Relaxed structures from a DFT study of an adlayer of NH2 on Mo(321)

They can include metastable forms and reference structures, such as a clean host or a free molecule. Learned potentials proposed many of the starting structures, and made any amorphous part.

A slab (H28Mo66N14), relaxed in rev-vdW-DF2 with the first 30 atoms held:
108
Lattice="9.9571 0 0 -1.9914 11.1768 0 0 0 25" pbc="T T F"
Mo 0 0 6
Mo 7.966 1.863 6
Mo 5.974 3.726 6
Mo 3.983 5.588 6
Mo 1.991 7.451 6
Mo 0 9.314 6
Mo 2.987 0.532 6.841
Mo 0.996 2.395 6.841
Mo 8.961 4.258 6.841
Mo 6.97 6.121 6.841
Mo 4.978 7.983 6.841
Mo 2.987 9.846 6.841
Mo 5.974 1.065 7.683
Mo 3.983 2.927 7.683
Mo 1.991 4.79 7.683
Mo 0 6.653 7.683
Mo 7.966 8.516 7.683
Mo 5.974 10.379 7.683
Mo 8.961 1.597 8.525
Mo 6.97 3.46 8.525
Mo 4.978 5.322 8.525
Mo 2.987 7.185 8.525
Mo 0.996 9.048 8.525
Mo -0.996 10.911 8.525
Mo 3.983 0.266 9.366
Mo 1.991 2.129 9.366
Mo 0 3.992 9.366
Mo 7.966 5.854 9.366
Mo 5.974 7.717 9.366
Mo 3.983 9.58 9.366
Mo 6.973 0.803 10.171
Mo 4.995 2.663 10.189
Mo 3.003 4.518 10.205
Mo 1.012 6.402 10.212
Mo -0.985 8.269 10.222
Mo 6.975 10.13 10.193
Mo 8.007 3.148 11.037
Mo 5.996 5.069 11.044
Mo 0.04 1.328 11.076
Mo 3.996 6.929 11.078
Mo 2.008 8.806 11.112
Mo 0.042 10.633 11.08
Mo 6.973 7.476 11.835
Mo 4.994 9.312 11.841
Mo 5.005 0.003 11.905
Mo 2.996 1.852 11.915
Mo 0.978 3.744 11.899
Mo -0.988 5.575 11.859
Mo 7.974 0.475 12.699
Mo 5.959 2.415 12.655
Mo 3.974 4.231 12.687
Mo 1.983 6.057 12.7
Mo -0.009 7.863 12.734
Mo 7.973 9.79 12.759
Mo 7.018 4.808 13.408
Mo 1.137 1.152 13.562
Mo 8.895 2.912 13.601
Mo 5.034 6.663 13.603
Mo 3.009 8.511 13.631
Mo 1.14 10.456 13.874
Mo 7.995 7.218 14.344
Mo 5.906 8.994 14.343
Mo 4.141 11.069 14.32
Mo 4.072 1.684 14.433
Mo 2.006 3.5 14.438
Mo -0.095 5.258 14.452
H -0.97 9.409 14.555
N 8.348 1.065 14.749
N -0.905 10.481 14.662
H 0.902 7.873 15.035
N 1.455 8.745 15.086
H 9.061 0.465 15.178
N 5.889 5.312 15.161
N 3.682 7.146 15.171
H 3.115 6.306 15.328
H 5.274 4.538 15.414
H 7.695 1.349 15.486
N 1.058 1.93 15.61
N 8.681 3.83 15.585
N 5.782 1.528 15.723
H 6.322 2.4 15.676
H -1.088 10.665 15.66
N 3.504 0.134 15.829
N 3.489 3.089 15.927
H 7.763 4.179 15.886
N 7.205 8.437 15.927
H 0.132 2.061 16.022
N 1.321 4.798 15.979
H 6.154 5.819 16.015
N -0.841 6.508 16.007
N 4.822 9.923 16.011
H 4.001 7.497 16.083
H 1.735 8.896 16.065
H 1.637 1.496 16.337
H 4.092 3.848 16.251
H 2.669 0.133 16.43
H 9.107 3.39 16.416
H 1.908 5.547 16.354
H 7.82 9.141 16.353
H 2.255 10.859 16.379
H -0.26 7.208 16.479
H 4.165 9.333 16.532
H 5.504 1.368 16.7
H 8.611 6.006 16.747
H 6.753 7.963 16.718
H 5.378 10.425 16.716
H 3.084 2.687 16.783
H 0.915 4.324 16.797

A slab (H28Mo66N14), relaxed in rev-vdW-DF2 with the first 30 atoms held:
108
Lattice="9.9571 0 0 -1.9914 11.1768 0 0 0 25" pbc="T T F"
Mo 0 0 6
Mo 7.966 1.863 6
Mo 5.974 3.726 6
Mo 3.983 5.588 6
Mo 1.991 7.451 6
Mo 0 9.314 6
Mo 2.987 0.532 6.841
Mo 0.996 2.395 6.841
Mo 8.961 4.258 6.841
Mo 6.97 6.121 6.841
Mo 4.978 7.983 6.841
Mo 2.987 9.846 6.841
Mo 5.974 1.065 7.683
Mo 3.983 2.927 7.683
Mo 1.991 4.79 7.683
Mo 0 6.653 7.683
Mo 7.966 8.516 7.683
Mo 5.974 10.379 7.683
Mo 8.961 1.597 8.525
Mo 6.97 3.46 8.525
Mo 4.978 5.322 8.525
Mo 2.987 7.185 8.525
Mo 0.996 9.048 8.525
Mo -0.996 10.911 8.525
Mo 3.983 0.266 9.366
Mo 1.991 2.129 9.366
Mo 0 3.992 9.366
Mo 7.966 5.854 9.366
Mo 5.974 7.717 9.366
Mo 3.983 9.58 9.366
Mo 6.972 0.806 10.191
Mo 4.988 2.679 10.168
Mo 3.01 4.53 10.194
Mo 1.009 6.391 10.22
Mo -0.986 8.262 10.202
Mo 6.972 10.139 10.215
Mo 3.999 6.943 11.047
Mo 0.046 1.326 11.07
Mo 8.019 3.175 11.074
Mo 6.012 5.044 11.088
Mo 2.015 8.798 11.074
Mo 0.022 10.661 11.092
Mo 5.002 0.016 11.834
Mo 6.981 7.445 11.839
Mo 4.978 9.305 11.85
Mo 3.01 1.879 11.906
Mo 1.005 3.728 11.911
Mo -0.995 5.586 11.879
Mo 5.993 2.349 12.689
Mo 3.969 4.282 12.661
Mo 1.991 6.098 12.686
Mo -0.019 7.918 12.73
Mo 7.963 9.765 12.678
Mo 7.96 0.449 12.787
Mo 9.11 2.985 13.553
Mo 6.958 4.791 13.553
Mo 5.059 6.68 13.624
Mo 3.011 8.548 13.6
Mo 1.028 10.438 13.607
Mo 1.13 1.147 13.803
Mo 4.154 1.79 14.328
Mo 8.077 7.25 14.336
Mo 6.009 9.041 14.336
Mo 3.931 10.851 14.342
Mo 2.061 3.525 14.447
Mo -0.012 5.303 14.452
N 8.839 1.058 14.67
N 6.283 2.987 14.727
H -0.988 9.655 14.894
H 9.379 0.245 15.021
N -0.595 10.605 15.021
N 3.614 7.146 15.11
H 6.961 2.416 15.241
H 3.017 6.327 15.236
N 1.687 9.122 15.183
N 6.073 5.708 15.32
H 5.58 3.284 15.417
H 1.082 8.319 15.393
H 8.482 1.515 15.522
N 8.906 3.78 15.607
N 1.387 1.977 15.787
N 3.696 3.309 15.824
H 4.094 4.248 15.897
H 5.546 5.075 15.935
N 7.31 8.496 15.925
N 4.91 0.676 15.999
H 7.995 4.093 15.962
N 1.438 4.886 15.972
H 6.541 6.344 15.974
N -0.771 6.525 16.004
H 3.874 7.524 16.03
N 5.074 10.06 15.96
H -0.31 10.721 16.003
H 2.052 9.486 16.072
H 0.516 2.015 16.327
H 2.027 5.634 16.348
H 7.882 9.247 16.325
H 2.08 1.499 16.377
H -0.53 3.411 16.415
H -0.163 7.202 16.473
H 5.623 10.74 16.503
H 4.282 0.102 16.571
H 5.485 1.21 16.665
H 8.67 6.038 16.748
H 6.848 8.063 16.737
H 4.554 9.509 16.652
H 3.375 3.045 16.764
H 1.032 4.429 16.8

A slab (H28Mo66N14), relaxed in rev-vdW-DF2 with the first 30 atoms held:
108
Lattice="9.9571 0 0 -1.9914 11.1768 0 0 0 25" pbc="T T F"
Mo 0 0 6
Mo 7.966 1.863 6
Mo 5.974 3.726 6
Mo 3.983 5.588 6
Mo 1.991 7.451 6
Mo 0 9.314 6
Mo 2.987 0.532 6.841
Mo 0.996 2.395 6.841
Mo 8.961 4.258 6.841
Mo 6.97 6.121 6.841
Mo 4.978 7.983 6.841
Mo 2.987 9.846 6.841
Mo 5.974 1.065 7.683
Mo 3.983 2.927 7.683
Mo 1.991 4.79 7.683
Mo 0 6.653 7.683
Mo 7.966 8.516 7.683
Mo 5.974 10.379 7.683
Mo 8.961 1.597 8.525
Mo 6.97 3.46 8.525
Mo 4.978 5.322 8.525
Mo 2.987 7.185 8.525
Mo 0.996 9.048 8.525
Mo -0.996 10.911 8.525
Mo 3.983 0.266 9.366
Mo 1.991 2.129 9.366
Mo 0 3.992 9.366
Mo 7.966 5.854 9.366
Mo 5.974 7.717 9.366
Mo 3.983 9.58 9.366
Mo 6.99 0.807 10.203
Mo 5.006 2.665 10.171
Mo 3.004 4.527 10.194
Mo 1.001 6.398 10.217
Mo -1.004 8.273 10.22
Mo 6.968 10.14 10.201
Mo 3.991 6.937 11.043
Mo 0.044 1.304 11.064
Mo 8.003 3.177 11.059
Mo 5.993 5.057 11.095
Mo 2.017 8.785 11.068
Mo 0.03 10.645 11.068
Mo 6.977 7.458 11.838
Mo 3.01 1.887 11.884
Mo 0.999 3.741 11.878
Mo 8.943 5.58 11.878
Mo 4.989 9.316 11.874
Mo 3.022 11.174 11.889
Mo 6 2.344 12.698
Mo 3.949 4.249 12.654
Mo 1.961 6.091 12.685
Mo -0.031 7.883 12.723
Mo 8.023 0.446 12.846
Mo 7.997 9.792 12.806
Mo 9.079 2.986 13.464
Mo 1.061 10.44 13.523
Mo 1.164 1.149 13.582
Mo 6.912 4.822 13.578
Mo 4.977 6.695 13.647
Mo 2.908 8.529 13.585
Mo 8.026 7.217 14.333
Mo 4.175 1.747 14.364
Mo 2.031 3.477 14.433
Mo 5.884 8.909 14.358
Mo 4.022 10.891 14.402
Mo -0.083 5.229 14.465
N 6.154 3.068 14.722
N -1.119 10.468 14.665
N 7.882 0.599 15.041
H 2.852 6.098 15.016
N 3.388 6.974 15.019
H -0.445 9.834 15.13
N 1.533 9.135 15.195
H 6.806 2.571 15.332
H 5.435 3.454 15.334
N 5.949 5.718 15.342
H 0.992 8.285 15.402
H -1.632 10.927 15.431
H 8.025 1.52 15.481
N 1.166 1.86 15.642
N 8.835 3.641 15.583
H 6.515 11.145 15.565
N 3.527 3.11 15.915
H 7.941 3.994 15.945
H 5.33 5.121 15.908
N 7.251 8.479 15.928
N 5.021 0.701 16.033
N 1.353 4.792 15.987
H 6.405 6.329 16.026
N -0.881 6.426 16.017
H 3.597 7.225 15.995
N 4.652 9.553 15.996
H 0.269 1.928 16.131
H 1.94 9.487 16.069
H 1.792 1.29 16.227
H 3.989 3.966 16.242
H 7.929 9.177 16.245
H -0.581 3.346 16.407
H 1.94 5.536 16.373
H 3.952 8.931 16.408
H -0.265 7.069 16.523
H 4.417 0.13 16.631
H 5.594 1.273 16.667
H 8.518 5.942 16.732
H 3.131 2.681 16.761
H 0.965 4.301 16.804
H 6.841 8.081 16.78
H 5.096 10.054 16.776

A slab (H28Mo66N14), relaxed in rev-vdW-DF2 with the first 30 atoms held:
108
Lattice="9.9571 0 0 -1.9914 11.1768 0 0 0 25" pbc="T T F"
Mo 0 0 6
Mo 7.966 1.863 6
Mo 5.974 3.726 6
Mo 3.983 5.588 6
Mo 1.991 7.451 6
Mo 0 9.314 6
Mo 2.987 0.532 6.841
Mo 0.996 2.395 6.841
Mo 8.961 4.258 6.841
Mo 6.97 6.121 6.841
Mo 4.978 7.983 6.841
Mo 2.987 9.846 6.841
Mo 5.974 1.065 7.683
Mo 3.983 2.927 7.683
Mo 1.991 4.79 7.683
Mo 0 6.653 7.683
Mo 7.966 8.516 7.683
Mo 5.974 10.379 7.683
Mo 8.961 1.597 8.525
Mo 6.97 3.46 8.525
Mo 4.978 5.322 8.525
Mo 2.987 7.185 8.525
Mo 0.996 9.048 8.525
Mo -0.996 10.911 8.525
Mo 3.983 0.266 9.366
Mo 1.991 2.129 9.366
Mo 0 3.992 9.366
Mo 7.966 5.854 9.366
Mo 5.974 7.717 9.366
Mo 3.983 9.58 9.366
Mo 6.976 0.809 10.197
Mo 4.996 2.677 10.163
Mo 2.998 4.523 10.201
Mo 1.005 6.397 10.218
Mo -0.993 8.264 10.216
Mo 6.976 10.134 10.201
Mo 3.993 6.939 11.049
Mo 0.035 1.327 11.07
Mo 8.012 3.174 11.087
Mo 5.998 5.057 11.088
Mo 2.021 8.798 11.084
Mo 0.033 10.648 11.068
Mo 5.019 0.011 11.846
Mo 6.989 7.465 11.834
Mo 3.006 1.883 11.889
Mo 0.985 3.749 11.899
Mo 8.953 5.563 11.893
Mo 4.995 9.298 11.853
Mo 5.971 2.359 12.688
Mo 3.949 4.265 12.663
Mo 1.978 6.088 12.69
Mo -0.009 7.877 12.722
Mo 7.981 0.446 12.769
Mo 7.978 9.809 12.751
Mo 1.156 1.159 13.576
Mo 9.006 2.904 13.626
Mo 6.923 4.833 13.556
Mo 5.011 6.703 13.641
Mo 2.969 8.551 13.613
Mo 1.098 10.461 13.59
Mo 4.155 1.762 14.349
Mo 8.066 7.243 14.334
Mo 5.952 8.976 14.342
Mo 4.016 10.887 14.339
Mo 2.026 3.487 14.439
Mo -0.039 5.265 14.461
H -0.861 9.441 14.511
N 6.179 3.102 14.707
N -0.815 10.515 14.652
N 8.327 1.086 14.806
H 2.892 6.204 15.114
N 3.476 7.044 15.069
N 1.665 9.189 15.231
H 9.025 0.478 15.25
H 6.867 2.682 15.337
H 5.43 3.456 15.307
N 6.027 5.756 15.341
H 7.628 1.273 15.543
H 1.031 8.417 15.469
N 8.834 3.814 15.618
N 1.202 1.866 15.65
H -0.859 10.673 15.666
N 3.56 3.156 15.899
H 5.444 5.143 15.929
N 7.33 8.544 15.899
N 5.051 0.734 15.998
H 7.939 4.173 15.971
N 1.378 4.801 15.993
H 6.474 6.39 16.011
N -0.767 6.532 16
H 3.696 7.35 16.027
N 4.864 9.774 15.988
H 0.308 1.945 16.147
H 2.071 9.548 16.102
H 3.997 4.043 16.171
H 7.962 9.281 16.223
H 1.847 1.341 16.258
H 9.31 3.383 16.424
H 1.986 5.525 16.389
H -0.136 7.198 16.454
H 4.216 9.172 16.505
H 4.477 0.146 16.61
H 5.58 1.352 16.629
H 5.366 10.325 16.697
H 3.178 2.76 16.768
H 0.956 4.33 16.805
H 8.677 6.062 16.757
H 6.914 8.156 16.755

A slab (H36Mo66N18), relaxed in rev-vdW-DF2 with the first 30 atoms held:
120
Lattice="9.9571 0 0 -1.9914 11.1768 0 0 0 25" pbc="T T F"
Mo 0 0 6
Mo 7.966 1.863 6
Mo 5.974 3.726 6
Mo 3.983 5.588 6
Mo 1.991 7.451 6
Mo 0 9.314 6
Mo 2.987 0.532 6.841
Mo 0.996 2.395 6.841
Mo 8.961 4.258 6.841
Mo 6.97 6.121 6.841
Mo 4.978 7.983 6.841
Mo 2.987 9.846 6.841
Mo 5.974 1.065 7.683
Mo 3.983 2.927 7.683
Mo 1.991 4.79 7.683
Mo 0 6.653 7.683
Mo 7.966 8.516 7.683
Mo 5.974 10.379 7.683
Mo 8.961 1.597 8.525
Mo 6.97 3.46 8.525
Mo 4.978 5.322 8.525
Mo 2.987 7.185 8.525
Mo 0.996 9.048 8.525
Mo -0.996 10.911 8.525
Mo 3.983 0.266 9.366
Mo 1.991 2.129 9.366
Mo 0 3.992 9.366
Mo 7.966 5.854 9.366
Mo 5.974 7.717 9.366
Mo 3.983 9.58 9.366
Mo 6.988 0.803 10.205
Mo 4.997 2.665 10.206
Mo 3.005 4.528 10.206
Mo 1.014 6.391 10.205
Mo -0.977 8.254 10.205
Mo 6.988 10.117 10.205
Mo 0.037 1.296 11.038
Mo 8.003 3.159 11.038
Mo 6.012 5.022 11.038
Mo 4.02 6.884 11.038
Mo 2.029 8.747 11.038
Mo 0.037 10.61 11.038
Mo 4.971 0.038 11.921
Mo 2.979 1.901 11.921
Mo 0.988 3.764 11.922
Mo -1.003 5.626 11.921
Mo 6.963 7.489 11.921
Mo 4.971 9.352 11.921
Mo 7.95 0.477 12.743
Mo 5.958 2.339 12.743
Mo 3.967 4.202 12.744
Mo 1.976 6.065 12.743
Mo -0.016 7.928 12.743
Mo 7.95 9.79 12.743
Mo 1.04 1.099 13.417
Mo 9.006 2.962 13.417
Mo 7.014 4.824 13.416
Mo 5.023 6.688 13.416
Mo 3.031 8.55 13.417
Mo 1.04 10.413 13.417
Mo 3.969 1.568 14.656
Mo 1.977 3.43 14.656
Mo -0.014 5.293 14.656
Mo 7.951 7.157 14.656
Mo 5.96 9.02 14.656
Mo 3.969 10.882 14.656
N 7.543 1.124 14.808
N 5.552 2.987 14.808
N 3.56 4.849 14.809
N 1.569 6.711 14.808
N -0.423 8.575 14.808
N 7.544 10.439 14.807
H 9.299 0.244 14.925
H 7.309 2.106 14.925
H 5.318 3.969 14.926
H 3.327 5.831 14.928
H 1.335 7.693 14.928
H -0.657 9.557 14.927
N 2.648 0.058 15.427
N 0.656 1.92 15.427
N 8.621 3.783 15.427
N 6.63 5.646 15.427
N 4.639 7.51 15.426
N 2.648 9.372 15.427
H 8.105 0.902 15.644
H 6.114 2.764 15.643
H 4.121 4.624 15.645
H 2.131 6.487 15.644
H 0.14 8.351 15.644
H 8.106 10.217 15.643
H 1.683 0.274 15.666
H -0.31 2.136 15.665
H 7.655 3.999 15.665
H 5.663 5.86 15.664
H 3.674 7.725 15.665
H 1.682 9.586 15.665
N 5.131 0.795 16.263
H 1.046 1.545 16.308
N 3.139 2.656 16.263
H 9.011 3.408 16.308
N 1.147 4.519 16.263
H 7.02 5.273 16.308
N -0.844 6.383 16.263
H 5.03 7.135 16.307
N 7.123 8.246 16.263
H 3.039 8.998 16.308
N 5.131 10.109 16.263
H 1.047 10.859 16.307
H 5.748 1.437 16.779
H 3.756 3.297 16.78
H 1.763 5.161 16.78
H -0.226 7.024 16.779
H 7.74 8.888 16.778
H 5.748 10.75 16.779
H 4.666 0.229 16.984
H 2.673 2.09 16.984
H 0.682 3.953 16.984
H 8.648 5.817 16.985
H 6.658 7.68 16.985
H 4.666 9.543 16.984

A slab (H36Mo66N18), relaxed in rev-vdW-DF2 with the first 30 atoms held:
120
Lattice="9.9571 0 0 -1.9914 11.1768 0 0 0 25" pbc="T T F"
Mo 0 0 6
Mo 7.966 1.863 6
Mo 5.974 3.726 6
Mo 3.983 5.588 6
Mo 1.991 7.451 6
Mo 0 9.314 6
Mo 2.987 0.532 6.841
Mo 0.996 2.395 6.841
Mo 8.961 4.258 6.841
Mo 6.97 6.121 6.841
Mo 4.978 7.983 6.841
Mo 2.987 9.846 6.841
Mo 5.974 1.065 7.683
Mo 3.983 2.927 7.683
Mo 1.991 4.79 7.683
Mo 0 6.653 7.683
Mo 7.966 8.516 7.683
Mo 5.974 10.379 7.683
Mo 8.961 1.597 8.525
Mo 6.97 3.46 8.525
Mo 4.978 5.322 8.525
Mo 2.987 7.185 8.525
Mo 0.996 9.048 8.525
Mo -0.996 10.911 8.525
Mo 3.983 0.266 9.366
Mo 1.991 2.129 9.366
Mo 0 3.992 9.366
Mo 7.966 5.854 9.366
Mo 5.974 7.717 9.366
Mo 3.983 9.58 9.366
Mo 6.982 0.784 10.213
Mo 4.997 2.656 10.197
Mo 3.011 4.526 10.211
Mo 1.015 6.401 10.21
Mo -0.985 8.258 10.202
Mo 6.98 10.115 10.195
Mo 0.032 1.306 11.026
Mo 8.005 3.16 11.031
Mo 2.041 8.759 11.046
Mo 0.041 10.623 11.044
Mo 6.011 5.043 11.059
Mo 4.019 6.9 11.053
Mo 4.962 0.018 11.925
Mo 2.976 1.879 11.911
Mo 0.984 3.766 11.906
Mo -0.978 5.623 11.891
Mo 6.968 7.487 11.93
Mo 4.977 9.306 11.955
Mo 7.939 0.487 12.721
Mo 5.952 2.339 12.717
Mo 3.968 4.203 12.693
Mo 2 6.077 12.725
Mo -0.003 7.963 12.715
Mo 7.952 9.823 12.711
Mo 1.014 1.123 13.423
Mo 8.98 2.963 13.418
Mo 7.036 4.819 13.389
Mo 3.041 8.563 13.449
Mo 0.996 10.405 13.471
Mo 5.096 6.583 13.698
Mo 8.096 7.368 14.449
Mo 3.95 1.584 14.629
Mo 1.973 3.488 14.608
Mo -0.015 5.355 14.592
Mo 5.971 9.074 14.649
N 5.499 3 14.743
N 3.559 4.967 14.738
Mo 3.982 10.924 14.654
N 7.544 1.208 14.783
H 5.146 3.943 14.802
N 1.568 6.788 14.788
N -0.284 8.72 14.841
N 7.548 10.524 14.755
H 9.26 0.318 14.877
H 7.279 2.183 14.913
H 3.183 5.907 14.871
H 1.304 7.765 14.87
H -0.647 9.66 14.975
N 6.284 5.586 15.295
N 0.638 2.003 15.41
N 8.553 3.91 15.366
N 2.643 0.12 15.456
N 4.689 7.584 15.529
N 2.692 9.414 15.462
H 8.096 0.999 15.631
H 6.065 2.874 15.597
H 7.645 4.334 15.615
H 4.047 4.774 15.634
H 8.091 10.326 15.612
H 1.685 0.338 15.724
H -0.312 2.25 15.684
H 2.073 6.602 15.672
H 0.205 8.503 15.733
H 1.728 9.621 15.711
H 3.725 7.794 15.776
H 6.82 6.192 15.925
H 5.668 5.07 15.96
N 5.135 0.851 16.244
N 3.151 2.736 16.212
N 1.131 4.58 16.209
N -0.904 6.424 16.154
N 7.218 8.335 16.171
H 1.043 1.64 16.29
H 8.903 3.53 16.265
H 5.088 7.102 16.347
N 5.185 10.191 16.261
H 1.058 10.899 16.318
H 3.1 9.086 16.351
H 5.741 1.517 16.742
H 3.794 3.373 16.706
H 1.734 5.223 16.741
H -0.326 7.067 16.714
H 7.836 8.98 16.688
H 8.553 5.845 16.84
H 5.807 10.846 16.756
H 0.657 4.007 16.919
H 6.777 7.773 16.912
H 4.682 0.293 16.98
H 2.681 2.203 16.956
H 4.741 9.632 17

A slab (H36Mo66N18), relaxed in rev-vdW-DF2 with the first 30 atoms held:
120
Lattice="9.9571 0 0 -1.9914 11.1768 0 0 0 25" pbc="T T F"
Mo 0 0 6
Mo 7.966 1.863 6
Mo 5.974 3.726 6
Mo 3.983 5.588 6
Mo 1.991 7.451 6
Mo 0 9.314 6
Mo 2.987 0.532 6.841
Mo 0.996 2.395 6.841
Mo 8.961 4.258 6.841
Mo 6.97 6.121 6.841
Mo 4.978 7.983 6.841
Mo 2.987 9.846 6.841
Mo 5.974 1.065 7.683
Mo 3.983 2.927 7.683
Mo 1.991 4.79 7.683
Mo 0 6.653 7.683
Mo 7.966 8.516 7.683
Mo 5.974 10.379 7.683
Mo 8.961 1.597 8.525
Mo 6.97 3.46 8.525
Mo 4.978 5.322 8.525
Mo 2.987 7.185 8.525
Mo 0.996 9.048 8.525
Mo -0.996 10.911 8.525
Mo 3.983 0.266 9.366
Mo 1.991 2.129 9.366
Mo 0 3.992 9.366
Mo 7.966 5.854 9.366
Mo 5.974 7.717 9.366
Mo 3.983 9.58 9.366
Mo 6.988 0.802 10.205
Mo 4.997 2.665 10.206
Mo 3.006 4.527 10.205
Mo 1.014 6.391 10.205
Mo -0.978 8.253 10.205
Mo 6.988 10.116 10.205
Mo 0.037 1.296 11.038
Mo 8.002 3.159 11.038
Mo 6.011 5.021 11.038
Mo 4.02 6.884 11.038
Mo 2.028 8.747 11.038
Mo 0.037 10.61 11.038
Mo 4.971 0.038 11.921
Mo 2.98 1.901 11.921
Mo 0.989 3.764 11.921
Mo -1.003 5.627 11.921
Mo 6.963 7.489 11.921
Mo 4.971 9.353 11.921
Mo 7.948 0.477 12.744
Mo 5.957 2.34 12.745
Mo 3.965 4.203 12.744
Mo 1.974 6.065 12.744
Mo -0.018 7.929 12.744
Mo 7.948 9.791 12.744
Mo 1.04 1.099 13.416
Mo 9.006 2.962 13.416
Mo 7.016 4.825 13.416
Mo 5.023 6.688 13.416
Mo 3.032 8.55 13.416
Mo 1.041 10.413 13.416
Mo 3.965 1.565 14.658
Mo 1.974 3.428 14.658
Mo -0.018 5.29 14.658
Mo 7.948 7.154 14.658
Mo 5.958 9.016 14.658
Mo 3.964 10.879 14.658
N 7.538 1.119 14.809
N 5.547 2.982 14.81
N 3.556 4.845 14.809
N 1.564 6.708 14.809
N -0.427 8.571 14.81
N 7.539 10.434 14.809
H 9.301 0.24 14.927
H 7.31 2.102 14.928
H 5.319 3.966 14.928
H 3.328 5.829 14.928
H 1.336 7.691 14.928
H -0.655 9.554 14.929
N 2.645 0.053 15.427
N 0.654 1.917 15.426
N 8.62 3.778 15.428
N 6.629 5.641 15.426
N 4.637 7.504 15.427
N 2.644 9.367 15.427
H 8.103 0.894 15.642
H 6.113 2.757 15.642
H 4.121 4.62 15.642
H 2.13 6.483 15.641
H 0.138 8.346 15.642
H 8.105 10.209 15.641
H 1.68 0.269 15.667
H -0.311 2.135 15.664
H 7.655 3.994 15.666
H 5.664 5.858 15.666
H 3.673 7.722 15.666
H 1.679 9.582 15.667
N 5.126 0.79 16.266
H 1.044 1.542 16.307
N 3.135 2.654 16.265
H 9.01 3.406 16.31
N 1.144 4.517 16.265
H 7.02 5.268 16.307
N -0.848 6.379 16.265
H 5.028 7.131 16.308
N 7.118 8.243 16.265
H 3.037 8.994 16.307
N 5.126 10.105 16.265
H 1.045 10.856 16.307
H 5.743 1.431 16.783
H 3.752 3.295 16.782
H 1.761 5.158 16.782
H -0.231 7.02 16.782
H 7.736 8.883 16.782
H 5.743 10.745 16.782
H 4.661 0.224 16.987
H 2.67 2.087 16.987
H 0.679 3.95 16.987
H 8.644 5.812 16.986
H 6.653 7.676 16.987
H 4.662 9.537 16.986

A slab (H36Mo66N18), relaxed in rev-vdW-DF2 with the first 30 atoms held:
120
Lattice="9.9571 0 0 -1.9914 11.1768 0 0 0 25" pbc="T T F"
Mo 0 0 6
Mo 7.966 1.863 6
Mo 5.974 3.726 6
Mo 3.983 5.588 6
Mo 1.991 7.451 6
Mo 0 9.314 6
Mo 2.987 0.532 6.841
Mo 0.996 2.395 6.841
Mo 8.961 4.258 6.841
Mo 6.97 6.121 6.841
Mo 4.978 7.983 6.841
Mo 2.987 9.846 6.841
Mo 5.974 1.065 7.683
Mo 3.983 2.927 7.683
Mo 1.991 4.79 7.683
Mo 0 6.653 7.683
Mo 7.966 8.516 7.683
Mo 5.974 10.379 7.683
Mo 8.961 1.597 8.525
Mo 6.97 3.46 8.525
Mo 4.978 5.322 8.525
Mo 2.987 7.185 8.525
Mo 0.996 9.048 8.525
Mo -0.996 10.911 8.525
Mo 3.983 0.266 9.366
Mo 1.991 2.129 9.366
Mo 0 3.992 9.366
Mo 7.966 5.854 9.366
Mo 5.974 7.717 9.366
Mo 3.983 9.58 9.366
Mo 6.981 0.809 10.202
Mo 4.983 2.654 10.207
Mo 2.994 4.521 10.187
Mo 1.009 6.371 10.225
Mo -0.981 8.254 10.208
Mo 6.987 10.116 10.205
Mo 8.009 3.183 11.034
Mo 6.015 5.037 11.037
Mo 2.024 8.76 11.034
Mo 0.039 1.322 11.052
Mo 4.011 6.916 11.052
Mo 0.044 10.64 11.068
Mo 2.985 1.89 11.922
Mo 8.939 5.61 11.916
Mo 6.98 7.464 11.89
Mo 4.972 9.352 11.909
Mo 3.011 11.17 11.913
Mo 0.988 3.696 11.952
Mo 7.986 0.521 12.691
Mo 5.959 2.381 12.698
Mo 3.962 4.234 12.693
Mo 1.963 6.07 12.686
Mo -0.001 7.94 12.723
Mo 7.959 9.823 12.693
Mo 5.018 6.699 13.402
Mo 1.08 10.416 13.401
Mo 8.985 2.987 13.453
Mo 6.932 4.811 13.471
Mo 1.098 0.976 13.747
Mo 3.066 8.453 13.666
Mo 4.117 1.799 14.446
Mo 6.083 9.24 14.416
Mo 1.943 3.467 14.635
Mo -0.022 5.364 14.618
Mo 7.913 7.196 14.586
Mo 3.974 10.972 14.579
N 7.547 1.259 14.734
N 3.49 4.91 14.703
N 1.542 6.868 14.735
H 7.24 2.224 14.827
N 5.684 3.188 14.831
H 3.114 5.845 14.772
N -0.5 8.62 14.755
H -0.842 9.569 14.791
N 7.64 10.643 14.816
H 9.157 0.359 14.948
H 1.172 7.81 14.876
H 5.298 4.118 14.985
N 2.344 0.025 15.31
N 4.25 7.501 15.299
N 8.637 3.872 15.442
N 6.529 5.799 15.4
N 2.618 9.542 15.449
H 8.023 1.086 15.638
N 0.689 2 15.571
H 4.045 4.794 15.566
H 2.031 6.68 15.631
H 0.025 8.503 15.639
H 6.171 2.976 15.727
H 7.689 4.114 15.729
H 5.63 6.235 15.658
H 1.708 9.955 15.694
H 8.074 10.449 15.748
H -0.276 2.19 15.833
H 2.89 0.625 15.938
H 4.766 8.118 15.934
H 3.645 6.966 15.959
H -0.242 10.672 15.984
N 7.044 8.317 16.125
N 5.188 10.22 16.122
N 5.117 0.887 16.151
N 3.225 2.769 16.157
N 1.188 4.638 16.224
N -0.882 6.452 16.21
H 9.062 3.53 16.317
H 6.873 5.383 16.285
H 2.977 9.079 16.3
H 1.106 1.528 16.386
H 5.808 10.856 16.649
H 5.699 1.542 16.693
H 3.823 3.443 16.66
H 1.839 5.283 16.698
H -0.297 7.118 16.733
H 7.642 8.956 16.672
H 6.527 7.772 16.825
H 4.635 0.314 16.853
H 2.804 2.205 16.908
H 8.61 5.88 16.926
H 4.718 9.675 16.858
H 0.729 4.118 16.982
